Relaxed structures from a DFT study of an O vacancy holding one H in amorphous In-Ga-Zn oxide (In:Ga:Zn = 1:2:1)

They can include metastable forms and reference structures, such as a clean host or a free molecule. Learned potentials proposed many of the starting structures, and made any amorphous part.

A periodic cell (Ga36HIn18O98Zn18, charge +1), relaxed in r2SCAN:
171
Lattice="13.0226 0 0 0 13.0226 0 0 0 13.0226" pbc="T T T"
O 11.037 12.974 0.048
O 0.918 12.163 0.198
Zn 7.08 1.56 0.276
O 2.167 6.577 0.391
O 6.49 9.211 0.444
Ga 6.007 7.434 0.567
Zn 9.024 6.87 0.703
O 4.077 11.157 0.806
O 10.915 2.878 0.87
O 7.309 3.585 0.974
Ga 10.8 9.203 1.002
O 6.048 13.018 1.067
Zn 2.217 11.061 1.167
O 1.475 9.313 1.306
O 8.658 1.227 1.49
O 11.854 7.67 1.458
In 12.349 12.225 1.544
O 4.522 2.454 1.722
O 9.903 5.375 1.655
O 9.212 8.551 1.704
In 5.933 10.824 1.812
O 11.636 10.413 2.041
In 9.117 3.222 2.098
In 5.508 4.455 2.081
In 1.615 5.548 2.055
O 5.634 6.624 2.181
Zn 12.438 2.927 2.309
O 8.034 11.317 2.257
Ga 11.458 6.118 2.365
O 12.77 4.834 2.537
Zn 0.167 8.663 2.524
Zn 5.043 0.687 2.648
O 1.368 2.33 2.61
O 3.284 4.627 2.723
Ga 8.232 0.053 2.793
O 12.255 0.887 2.898
Ga 3.124 2.805 2.973
Ga 8.434 9.625 2.999
O 1.023 11.931 3.021
O 6.664 9.19 3.227
O 1.15 7.016 3.421
Ga 1.122 0.749 3.552
O 10.702 3.064 3.626
Ga 5.528 7.81 3.647
O 5.191 11.803 3.594
O 3.978 8.812 3.717
O 6.833 0.871 3.77
O 3.44 1.163 3.833
O 8.095 3.956 3.847
O 9.642 0.038 4.024
O 5.233 3.711 4.035
Ga 10.958 1.302 4.186
O 11.165 6.416 4.234
O 12.689 9.118 4.336
O 9.551 9.707 4.447
Zn 3.845 10.681 4.391
Ga 0.286 10.846 4.435
In 2.278 8.182 4.739
In 9.739 4.839 4.761
Zn 10.942 8.417 4.756
Zn 0.151 5.894 4.858
In 6.789 2.724 5
O 5.725 6.627 5.035
O 1.966 10.28 5.039
Ga 6.155 12.546 5.034
Ga 4.714 5.056 5.228
O 1.183 0.777 5.388
O 0.676 4.107 5.414
In 9.802 11.531 5.423
H 3.224 5.337 5.529
O 12.085 11.724 5.477
O 7.593 11.672 5.742
In 3.276 0.721 5.927
O 11.545 1.319 5.907
Zn 12.172 3.138 6.129
O 8.836 6.23 6.119
O 1.152 7.079 6.112
O 3.998 11.8 6.063
O 5.645 0.972 6.155
O 10.429 3.859 6.434
Zn 6.962 6.096 6.525
Ga 12.845 0.063 6.587
O 8.016 2.149 6.567
O 5.859 4.369 6.569
O 3.587 8.56 6.577
O 3.186 2.595 6.827
Ga 1.739 3.702 6.849
O 10.825 8.523 6.879
In 2.548 10.587 7.11
Zn 12.745 7.998 7.202
O 11.822 6.132 7.28
Ga 10.116 6.74 7.317
Ga 9.38 2.917 7.541
Zn 7.206 10.95 7.503
O 10.181 11.536 7.502
O 1.339 12.354 7.532
Ga 6.931 1.019 7.598
Zn 4.785 3.252 7.791
In 2.336 7.194 7.85
Ga 5.016 8.517 7.751
O 0.133 3.222 7.893
O 6.449 7.376 7.949
O 1.073 9.255 7.896
O 8.373 9.49 8.032
O 2.249 5.04 8.066
Ga 10.172 9.794 8.113
O 5.481 10.251 8.128
O 12.15 0.418 8.412
O 7.373 12.567 8.538
O 9.413 1.473 8.705
Ga 10.382 12.95 8.743
O 6.078 2.092 8.784
In 12.875 5.2 8.836
O 9.239 4.057 9
O 9.203 6.87 8.99
Ga 7.773 8.07 8.988
O 3.897 7.849 9.052
O 0.729 7.048 9.209
O 2.886 11.029 9.212
Ga 1.33 12.131 9.367
In 12.862 2.023 9.639
O 4.061 3.431 9.669
O 10.873 9.32 9.749
Ga 4.637 10.88 9.681
Ga 2.648 4.534 9.858
In 0.883 8.991 10.015
Ga 9.669 5.444 10.127
O 0.929 3.88 10.309
O 11.47 5.728 10.271
O 0.305 10.952 10.319
O 1.259 0.643 10.405
Ga 5.58 2.729 10.423
O 10.178 12.147 10.367
Zn 7.05 12.769 10.399
In 8.967 2.615 10.542
O 5.118 12.395 10.572
O 7.016 3.766 10.85
O 3.125 6.007 10.782
O 7.971 8.639 10.765
O 5.209 9.476 10.781
O 11.117 2.24 10.886
Ga 3.972 7.95 10.876
Zn 11.573 10.961 10.873
Ga 9.793 8.791 11.153
O 2.479 8.887 11.406
O 8.128 1 11.601
O 9.236 4.556 11.722
Ga 6.759 9.716 11.726
Ga 12.013 6.705 11.781
O 12.991 8.221 11.849
O 7.474 11.382 11.795
O 5.372 1.866 12.043
O 10.232 7.296 12.12
Ga 1.366 0.632 12.283
Zn 0.737 3.903 12.28
In 9.271 12.255 12.278
Ga 7.072 4.638 12.448
O 4.644 7.222 12.422
O 10.335 10.119 12.394
Ga 3.563 5.627 12.528
In 4.644 12.73 12.546
Ga 11.444 1.68 12.609
O 0.234 2.022 12.696
O 3.045 1.016 12.817
O 2.615 3.949 12.767
O 12.494 5.266 12.806
Zn 10.717 4.551 12.936
O 7.377 6.399 12.9
Ga 1.57 8.242 12.877
Ga 3.94 2.683 12.988
O 5.104 4.575 12.975

A periodic cell (Ga36HIn18O98Zn18, charge +1), relaxed in HSE06:
171
Lattice="13.0226 0 0 0 13.0226 0 0 0 13.0226" pbc="T T T"
O 11.025 12.978 0.049
O 0.92 12.173 0.205
Zn 7.095 1.565 0.275
O 2.195 6.565 0.416
O 6.46 9.222 0.438
Ga 6 7.439 0.563
Zn 9.029 6.865 0.713
O 4.088 11.178 0.82
O 10.91 2.876 0.865
O 7.309 3.597 0.982
Ga 10.786 9.194 0.99
O 6.052 0.001 1.067
Zn 2.221 11.033 1.122
O 1.476 9.295 1.285
O 8.66 1.253 1.508
O 11.841 7.668 1.463
In 12.343 12.21 1.527
O 4.503 2.457 1.701
O 9.919 5.373 1.653
O 9.198 8.563 1.695
In 5.93 10.831 1.828
O 11.63 10.408 2.006
In 9.124 3.236 2.101
In 5.481 4.457 2.061
In 1.647 5.581 2.099
O 5.599 6.633 2.171
Zn 12.435 2.937 2.309
O 8.017 11.323 2.284
Ga 11.474 6.108 2.363
O 12.803 4.844 2.499
Zn 0.156 8.672 2.51
O 1.354 2.278 2.631
Zn 5.071 0.706 2.656
O 3.274 4.589 2.732
Ga 8.252 0.059 2.787
O 12.224 0.865 2.879
Ga 3.101 2.771 2.95
Ga 8.427 9.626 3.001
O 0.982 11.918 3.029
O 6.659 9.185 3.212
O 1.161 7.034 3.445
Ga 1.04 0.719 3.566
O 10.726 3.067 3.614
Ga 5.518 7.815 3.64
O 5.211 11.802 3.621
O 6.862 0.885 3.769
O 3.976 8.818 3.751
O 3.526 1.206 3.855
O 8.149 3.941 3.865
O 9.639 0.043 4.038
O 5.306 3.752 4.012
Ga 10.95 1.309 4.176
O 11.172 6.398 4.23
O 12.671 9.128 4.314
O 9.549 9.707 4.444
Zn 3.861 10.684 4.441
Ga 0.274 10.841 4.445
In 9.759 4.84 4.777
In 2.276 8.199 4.762
Zn 10.943 8.418 4.767
Zn 0.156 5.912 4.888
In 6.814 2.738 4.989
O 5.728 6.642 5.03
Ga 6.212 12.563 5.011
O 1.947 10.274 5.053
Ga 4.74 5.06 5.213
O 1.208 0.728 5.386
O 0.679 4.119 5.432
In 9.805 11.526 5.417
H 3.238 5.318 5.505
O 12.072 11.719 5.482
O 7.612 11.662 5.74
In 3.303 0.737 5.9
O 11.589 1.324 5.87
O 5.657 0.949 6.143
Zn 12.174 3.142 6.149
O 8.845 6.224 6.124
O 1.151 7.101 6.129
O 3.938 11.808 6.097
O 10.413 3.826 6.429
Zn 6.961 6.116 6.522
Ga 12.84 0.054 6.587
O 7.988 2.159 6.581
O 5.86 4.376 6.566
O 3.579 8.563 6.594
O 3.175 2.584 6.841
Ga 1.744 3.708 6.858
O 10.832 8.514 6.895
In 2.512 10.604 7.12
O 11.805 6.108 7.287
Ga 10.113 6.741 7.326
Zn 12.749 7.976 7.268
Ga 9.355 2.917 7.549
Zn 7.206 10.957 7.507
O 10.171 11.534 7.494
Ga 6.903 1.024 7.601
O 1.277 12.321 7.563
Zn 4.775 3.273 7.793
Ga 5.008 8.529 7.76
O 0.139 3.233 7.905
In 2.345 7.193 7.85
O 6.444 7.392 7.949
O 1.089 9.257 7.926
O 8.368 9.487 8.035
O 2.26 5.047 8.066
Ga 10.161 9.794 8.106
O 5.481 10.255 8.138
O 12.122 0.459 8.39
O 7.36 12.579 8.536
O 9.402 1.476 8.711
Ga 10.375 12.957 8.727
O 6.044 2.086 8.785
In 12.871 5.197 8.838
O 9.225 4.05 9.005
O 9.188 6.862 8.989
Ga 7.768 8.07 8.989
O 3.899 7.836 9.056
O 0.703 7.059 9.165
O 2.892 11.052 9.217
Ga 1.324 12.117 9.389
In 12.852 2.022 9.632
O 4.078 3.475 9.678
O 10.844 9.314 9.742
Ga 4.637 10.888 9.683
Ga 2.642 4.543 9.861
In 0.916 8.98 10.025
Ga 9.664 5.438 10.119
O 0.926 3.88 10.295
O 11.459 5.738 10.252
O 0.317 10.926 10.338
O 10.21 12.148 10.348
O 1.222 0.635 10.409
Ga 5.584 2.747 10.42
Zn 7.048 12.769 10.402
In 8.978 2.617 10.548
O 5.128 12.377 10.604
O 3.085 6.022 10.787
O 7.959 8.632 10.765
O 5.211 9.481 10.777
O 11.123 2.236 10.89
O 7.025 3.762 10.864
Ga 3.984 7.955 10.874
Zn 11.573 10.924 10.852
Ga 9.776 8.786 11.151
O 2.49 8.877 11.415
O 8.146 1 11.598
O 9.243 4.556 11.71
Ga 6.756 9.723 11.726
Ga 12.001 6.699 11.767
O 13.018 8.183 11.829
O 7.511 11.369 11.774
O 5.374 1.873 12.032
O 10.237 7.307 12.124
In 9.295 12.254 12.23
Ga 1.36 0.636 12.282
Zn 0.742 3.903 12.269
O 4.664 7.204 12.395
O 10.335 10.109 12.381
Ga 7.066 4.641 12.457
Ga 3.565 5.622 12.513
Ga 11.446 1.679 12.613
In 4.649 12.738 12.56
O 0.233 2.021 12.701
O 2.63 3.939 12.722
O 3.048 1.011 12.778
O 12.488 5.263 12.775
Zn 10.719 4.545 12.934
O 7.375 6.397 12.921
Ga 1.577 8.21 12.872
Ga 3.938 2.674 12.968
O 5.106 4.582 12.973

A periodic cell (Ga36HIn18O98Zn18, net moment 1 μB), relaxed in r2SCAN:
171
Lattice="13.0226 0 0 0 13.0226 0 0 0 13.0226" pbc="T T T"
Ga 4.027 2.703 0.045
Ga 1.525 8.081 0.021
O 5.184 4.6 0.094
O 11.104 12.921 0.051
Zn 7.085 1.512 0.216
O 0.98 12.16 0.26
O 6.549 9.192 0.454
Ga 6.091 7.406 0.594
O 2.193 6.468 0.68
Zn 9.101 6.833 0.737
O 10.933 2.843 0.821
O 7.425 3.5 0.833
O 4.106 11.117 0.769
Ga 10.823 9.174 1.015
Zn 2.255 10.893 1.026
O 6.026 0.009 1.051
O 8.696 1.112 1.399
O 1.433 9.248 1.421
O 11.826 7.651 1.522
In 12.396 12.21 1.6
O 9.969 5.322 1.652
O 9.217 8.544 1.71
O 4.636 2.554 1.799
In 5.899 10.76 1.851
Zn 12.726 2.85 2.006
In 9.153 3.14 1.99
O 11.684 10.373 2.075
In 5.945 4.423 2.196
O 5.854 6.581 2.227
O 8.009 11.315 2.253
O 12.892 4.708 2.443
Ga 11.603 6.015 2.356
Zn 5.068 0.647 2.644
In 1.854 5.512 2.565
O 1.574 2.296 2.651
Zn 0.067 8.684 2.673
Ga 8.28 0.038 2.793
O 12.307 1.014 2.87
Ga 8.402 9.618 2.978
Ga 3.315 2.808 3.146
O 0.954 11.959 3.126
O 6.649 9.167 3.215
O 0.808 7.044 3.53
Ga 1.148 0.769 3.61
O 7.747 4.021 3.635
Ga 5.472 7.785 3.644
O 5.219 11.8 3.626
O 10.398 3.05 3.654
O 4.021 8.94 3.656
O 6.887 0.913 3.752
O 3.418 6.2 3.846
O 3.575 1.115 3.908
O 4.848 3.804 4.005
O 9.736 13.021 3.976
Ga 10.971 1.367 4.163
O 11.056 6.346 4.187
O 9.496 9.71 4.443
Zn 3.828 10.69 4.461
Ga 0.29 10.854 4.518
In 2.438 7.969 4.643
Zn 10.734 8.282 4.649
O 12.487 9.177 4.578
In 9.549 4.812 4.658
In 6.591 2.791 5.031
Ga 6.239 12.579 4.986
O 5.744 6.723 5.12
O 1.92 10.155 5.072
Ga 4.485 5.314 5.168
Zn 12.957 5.982 5.181
O 1.231 0.791 5.436
In 9.848 11.521 5.433
O 0.689 4.179 5.458
O 12.104 11.758 5.569
O 7.637 11.697 5.75
O 11.608 1.391 5.865
In 3.309 0.713 5.997
O 5.621 0.948 6.125
O 8.837 6.252 6.068
O 1.137 7.21 6.146
O 3.936 11.766 6.124
Zn 12.134 3.249 6.166
O 10.312 3.826 6.318
H 3.431 5.239 6.325
O 5.912 4.338 6.424
O 7.958 2.133 6.505
Zn 6.956 6.079 6.515
Ga 12.867 0.126 6.628
O 3.578 8.542 6.622
Zn 12.832 8.616 6.582
O 3.171 2.592 6.894
Ga 1.756 3.743 6.887
O 10.843 8.501 6.87
O 11.848 5.963 7.116
In 2.528 10.56 7.143
Ga 10.198 6.699 7.247
Ga 9.332 2.883 7.479
Zn 7.186 10.923 7.488
O 10.177 11.507 7.532
Ga 6.905 1.021 7.585
O 1.343 12.376 7.604
Zn 4.797 3.372 7.731
Ga 4.981 8.442 7.814
O 0.122 3.233 7.907
In 2.204 7.292 7.918
O 6.418 7.299 8.014
O 1.013 9.304 7.958
O 8.365 9.456 7.996
Ga 10.167 9.747 8.117
O 2.095 5.097 8.173
O 5.499 10.179 8.181
O 12.134 0.457 8.42
O 7.311 12.553 8.513
O 9.37 1.439 8.661
O 6.016 2.106 8.735
In 12.908 5.271 8.795
Ga 10.384 12.94 8.756
O 9.228 6.843 8.91
O 9.247 4.014 8.952
Ga 7.785 8.032 8.96
O 3.822 7.861 9.136
O 2.872 10.994 9.276
Ga 1.34 12.123 9.436
O 0.786 7.038 9.459
In 12.905 2.054 9.644
O 4.094 3.586 9.612
Ga 4.634 10.831 9.708
O 10.848 9.335 9.779
Ga 2.629 4.601 9.94
Ga 9.666 5.421 10.057
In 0.852 8.988 10.141
O 11.457 5.737 10.193
Ga 5.549 2.766 10.374
O 0.942 3.862 10.38
O 0.296 10.957 10.393
O 10.166 12.179 10.401
Zn 7.063 12.731 10.383
O 1.241 0.639 10.499
In 8.985 2.595 10.509
O 5.123 12.37 10.568
O 7.963 8.626 10.74
O 7.004 3.787 10.789
O 11.151 2.19 10.879
O 5.171 9.455 10.855
Zn 11.544 10.976 10.899
O 3.132 6.012 10.955
Ga 3.919 7.916 10.978
Ga 9.772 8.789 11.18
O 8.131 0.988 11.562
O 2.434 8.828 11.586
O 9.254 4.524 11.652
Ga 12.005 6.689 11.713
Ga 6.758 9.699 11.732
O 7.495 11.365 11.784
O 5.367 1.895 12.002
O 12.96 8.2 11.978
O 10.227 7.273 12.096
In 9.267 12.27 12.336
Ga 1.412 0.664 12.38
Zn 0.805 3.97 12.36
Ga 7.081 4.644 12.386
O 10.327 10.11 12.427
In 4.646 12.717 12.533
Ga 11.481 1.632 12.59
O 4.643 7.238 12.55
O 12.463 5.259 12.746
Ga 3.589 5.627 12.711
O 2.689 3.918 12.795
O 3.096 1.03 12.914
O 0.263 2.038 12.879
Zn 10.713 4.527 12.896
O 7.449 6.377 12.888

A periodic cell (Ga36HIn18O98Zn18, net moment 1 μB), relaxed in HSE06:
171
Lattice="13.0226 0 0 0 13.0226 0 0 0 13.0226" pbc="T T T"
Ga 4.02 2.696 0.037
Ga 1.538 8.066 0.009
O 5.188 4.613 0.103
O 11.075 12.935 0.071
Zn 7.101 1.517 0.221
O 0.974 12.169 0.267
O 6.526 9.204 0.446
Ga 6.091 7.413 0.593
O 2.218 6.468 0.685
Zn 9.108 6.839 0.738
O 10.93 2.844 0.83
O 4.111 11.133 0.781
O 7.424 3.53 0.855
O 6.027 0.017 1.047
Ga 10.815 9.179 1.016
Zn 2.255 10.884 1.002
O 8.678 1.163 1.445
O 1.431 9.24 1.396
O 11.805 7.653 1.535
O 9.977 5.327 1.647
In 12.388 12.207 1.589
O 9.204 8.566 1.698
O 4.616 2.56 1.786
In 5.893 10.767 1.864
Zn 12.726 2.862 2.022
In 9.153 3.165 2.005
O 11.679 10.381 2.057
In 5.937 4.434 2.191
O 5.846 6.586 2.221
O 7.985 11.329 2.284
O 12.908 4.725 2.434
Ga 11.602 6.013 2.365
In 1.871 5.526 2.567
Zn 5.089 0.667 2.652
O 1.564 2.26 2.674
Zn 0.072 8.673 2.66
Ga 8.276 0.052 2.801
O 12.278 1.007 2.862
Ga 8.39 9.625 2.978
Ga 3.305 2.809 3.133
O 0.912 11.958 3.134
O 6.64 9.163 3.198
O 0.828 7.05 3.532
Ga 1.075 0.761 3.624
Ga 5.464 7.784 3.643
O 5.225 11.803 3.639
O 10.405 3.062 3.656
O 7.769 4.028 3.659
O 4.02 8.942 3.681
O 6.889 0.924 3.768
O 3.638 1.161 3.928
O 3.42 6.215 3.859
O 9.72 0.009 3.996
O 4.877 3.82 3.981
Ga 10.954 1.375 4.161
O 11.05 6.337 4.189
O 9.489 9.715 4.436
Zn 3.832 10.691 4.484
Ga 0.278 10.85 4.525
O 12.485 9.173 4.57
In 9.556 4.808 4.679
In 2.442 7.971 4.655
Zn 10.734 8.289 4.654
In 6.598 2.805 5.031
Ga 6.252 12.589 4.985
O 5.749 6.724 5.113
O 1.905 10.148 5.081
Ga 4.496 5.312 5.154
Zn 12.975 5.975 5.178
O 1.244 0.75 5.436
In 9.833 11.519 5.427
O 0.683 4.173 5.474
O 12.086 11.75 5.568
O 11.641 1.392 5.835
O 7.635 11.693 5.751
In 3.322 0.728 5.97
O 5.623 0.938 6.13
O 8.844 6.24 6.08
O 1.142 7.212 6.148
O 3.897 11.778 6.133
Zn 12.126 3.246 6.194
O 10.295 3.799 6.325
H 3.434 5.213 6.311
O 5.91 4.332 6.418
O 7.934 2.14 6.522
Zn 6.952 6.087 6.513
Ga 12.86 0.112 6.623
O 3.577 8.545 6.634
Zn 12.841 8.615 6.587
O 3.155 2.578 6.907
Ga 1.755 3.742 6.893
O 10.845 8.498 6.874
O 11.84 5.952 7.122
In 2.508 10.568 7.143
Ga 10.2 6.699 7.253
Ga 9.305 2.883 7.494
Zn 7.185 10.929 7.496
O 10.166 11.506 7.522
Ga 6.88 1.026 7.591
O 1.291 12.334 7.617
Zn 4.786 3.37 7.731
Ga 4.978 8.45 7.824
O 0.122 3.244 7.925
In 2.215 7.29 7.909
O 6.418 7.31 8.015
O 1.029 9.292 7.967
O 8.36 9.453 8.002
Ga 10.155 9.747 8.106
O 2.102 5.099 8.167
O 5.494 10.184 8.184
O 12.12 0.489 8.397
O 7.301 12.565 8.517
O 9.372 1.443 8.672
O 5.999 2.105 8.746
Ga 10.386 12.947 8.736
In 12.916 5.277 8.787
O 9.226 6.833 8.911
O 9.229 4.008 8.962
Ga 7.789 8.025 8.962
O 3.824 7.85 9.134
O 2.885 11.016 9.264
O 0.799 7.033 9.437
Ga 1.338 12.107 9.441
In 12.899 2.051 9.641
O 4.109 3.615 9.617
Ga 4.635 10.833 9.712
O 10.822 9.326 9.767
Ga 2.631 4.609 9.934
Ga 9.677 5.412 10.053
In 0.883 8.965 10.139
O 11.464 5.741 10.176
Ga 5.554 2.786 10.379
O 0.953 3.855 10.365
O 0.318 10.923 10.395
O 10.217 12.175 10.377
Zn 7.056 12.736 10.389
O 1.212 0.624 10.494
In 9 2.597 10.52
O 5.13 12.348 10.604
O 7.962 8.614 10.741
O 7.012 3.788 10.812
O 5.18 9.451 10.844
O 11.16 2.182 10.887
Zn 11.558 10.926 10.866
O 3.127 6.015 10.955
Ga 3.931 7.91 10.973
Ga 9.766 8.776 11.176
O 8.156 0.985 11.567
O 9.275 4.516 11.642
O 2.448 8.82 11.581
Ga 12.006 6.677 11.703
Ga 6.761 9.699 11.727
O 7.537 11.345 11.754
O 5.369 1.909 12
O 12.987 8.166 11.959
O 10.238 7.27 12.092
Zn 0.813 3.958 12.338
In 9.301 12.252 12.269
Ga 1.403 0.661 12.371
Ga 7.064 4.654 12.402
O 10.338 10.095 12.412
O 4.662 7.226 12.53
In 4.645 12.724 12.549
Ga 11.477 1.636 12.603
O 12.469 5.249 12.725
Ga 3.596 5.624 12.702
O 2.701 3.917 12.767
O 3.093 1.027 12.874
O 0.259 2.032 12.874
Zn 10.721 4.524 12.903
O 7.451 6.381 12.899

A periodic cell (Ga36HIn18O98Zn18, charge -1), relaxed in r2SCAN:
171
Lattice="13.0226 0 0 0 13.0226 0 0 0 13.0226" pbc="T T T"
Ga 1.574 8.058 0.033
O 11.098 12.921 0
O 5.204 4.623 0.055
Zn 7.07 1.532 0.23
O 0.951 12.143 0.246
O 6.529 9.216 0.477
Ga 6.114 7.418 0.594
O 2.237 6.438 0.695
Zn 9.11 6.823 0.748
O 10.941 2.816 0.824
O 4.062 11.125 0.842
O 7.429 3.517 0.86
O 5.994 0.075 1.093
Ga 10.813 9.178 1.066
Zn 2.201 10.935 1.172
O 8.697 1.107 1.402
O 1.424 9.228 1.426
O 9.984 5.309 1.642
O 11.818 7.65 1.557
In 12.356 12.19 1.567
O 9.197 8.535 1.723
O 4.525 2.603 1.771
In 9.171 3.133 2.036
In 5.799 10.706 1.964
In 5.884 4.424 2.136
O 11.624 10.398 2.127
Zn 12.585 2.846 2.167
O 5.915 6.576 2.212
Ga 11.629 5.98 2.333
O 7.92 11.297 2.309
O 1.412 2.078 2.429
O 12.91 4.705 2.462
In 2.021 5.396 2.612
Zn 5.003 0.776 2.664
Zn 0.136 8.561 2.685
Ga 8.215 0.033 2.778
O 12.225 0.863 2.907
Ga 3.026 2.944 2.973
Ga 8.339 9.582 2.993
O 0.989 11.86 3.067
O 6.594 9.117 3.239
O 0.951 6.958 3.526
Ga 1.113 0.679 3.56
O 10.575 3.026 3.619
Ga 5.346 7.716 3.649
O 4.011 9.066 3.612
O 6.87 0.967 3.745
O 7.945 3.997 3.684
O 5.161 11.905 3.653
O 3.676 6.423 3.841
O 3.479 1.305 3.872
O 5.095 3.901 3.995
O 9.638 13.021 4.013
Ga 10.935 1.297 4.188
O 11.109 6.34 4.183
O 9.463 9.673 4.446
O 12.507 9.089 4.542
Ga 0.255 10.794 4.47
Zn 3.796 10.752 4.492
Zn 10.728 8.268 4.626
In 9.651 4.807 4.684
In 2.479 8.012 4.652
In 6.653 2.862 5.028
Ga 6.245 12.638 4.98
Zn 0.008 5.953 5.121
O 1.883 10.148 5.094
Ga 4.605 5.339 5.155
O 5.819 6.798 5.207
O 1.197 0.717 5.392
In 9.807 11.49 5.425
O 0.698 4.143 5.456
O 12.064 11.709 5.51
O 7.606 11.698 5.749
In 3.298 0.778 5.921
O 11.575 1.332 5.891
O 5.619 0.982 6.126
H 3.381 5.096 6.126
O 8.897 6.24 6.102
O 1.174 7.189 6.138
O 3.872 11.821 6.136
Zn 12.181 3.168 6.167
O 10.376 3.796 6.336
O 7.971 2.149 6.509
O 5.94 4.378 6.496
Ga 12.835 0.063 6.608
Zn 7.019 6.107 6.561
Zn 12.831 8.542 6.601
O 3.589 8.562 6.612
Ga 1.798 3.774 6.879
O 10.848 8.534 6.885
O 3.163 2.569 6.957
O 11.88 6.014 7.134
In 2.501 10.561 7.142
Ga 10.227 6.732 7.282
Ga 9.347 2.893 7.486
Zn 7.174 10.94 7.494
O 10.178 11.524 7.524
Ga 6.9 1.042 7.581
O 1.256 12.298 7.594
Zn 4.803 3.379 7.741
Ga 4.998 8.454 7.796
O 0.149 3.232 7.906
In 2.214 7.296 7.928
O 1.012 9.269 7.971
O 8.369 9.488 8.025
O 6.435 7.322 8.061
Ga 10.175 9.774 8.139
O 2.14 5.11 8.171
O 5.487 10.2 8.17
O 12.124 0.466 8.425
O 7.294 12.572 8.516
O 9.353 1.448 8.664
O 6.035 2.119 8.752
In 12.923 5.262 8.794
Ga 10.378 12.956 8.758
O 9.243 4.039 8.947
O 9.24 6.872 8.942
Ga 7.797 8.066 8.999
O 3.83 7.902 9.124
O 2.862 10.997 9.266
Ga 1.311 12.099 9.424
O 0.801 7.021 9.476
O 4.103 3.596 9.62
In 12.915 2.057 9.651
Ga 4.622 10.836 9.705
O 10.851 9.341 9.798
Ga 2.635 4.604 9.961
Ga 9.675 5.433 10.068
O 11.466 5.735 10.195
In 0.855 8.97 10.161
Ga 5.554 2.783 10.385
O 0.929 3.895 10.361
O 0.285 10.937 10.406
O 10.147 12.164 10.388
Zn 7.029 12.761 10.384
O 1.254 0.617 10.455
In 8.968 2.61 10.501
O 5.103 12.363 10.594
O 7.015 3.798 10.796
O 7.975 8.659 10.775
O 11.118 2.198 10.85
O 3.163 6.043 10.928
O 5.185 9.47 10.852
Zn 11.538 10.987 10.927
Ga 3.94 7.926 10.969
Ga 9.787 8.791 11.208
O 8.115 1.008 11.562
O 2.451 8.825 11.589
O 9.26 4.527 11.659
Ga 12.02 6.675 11.719
Ga 6.755 9.725 11.762
O 7.475 11.398 11.797
O 5.374 1.896 11.997
O 12.992 8.169 12
O 10.244 7.265 12.104
Ga 1.401 0.627 12.344
In 9.249 12.299 12.321
Zn 0.802 3.95 12.365
Ga 7.101 4.658 12.393
O 4.668 7.253 12.541
O 10.336 10.108 12.457
Ga 11.482 1.638 12.558
O 2.72 3.905 12.618
In 4.657 12.678 12.576
O 0.26 2.027 12.699
Ga 3.611 5.632 12.681
O 12.465 5.245 12.757
O 3.089 0.991 12.862
Zn 10.719 4.506 12.902
O 7.472 6.4 12.859
Ga 3.992 2.663 13.021
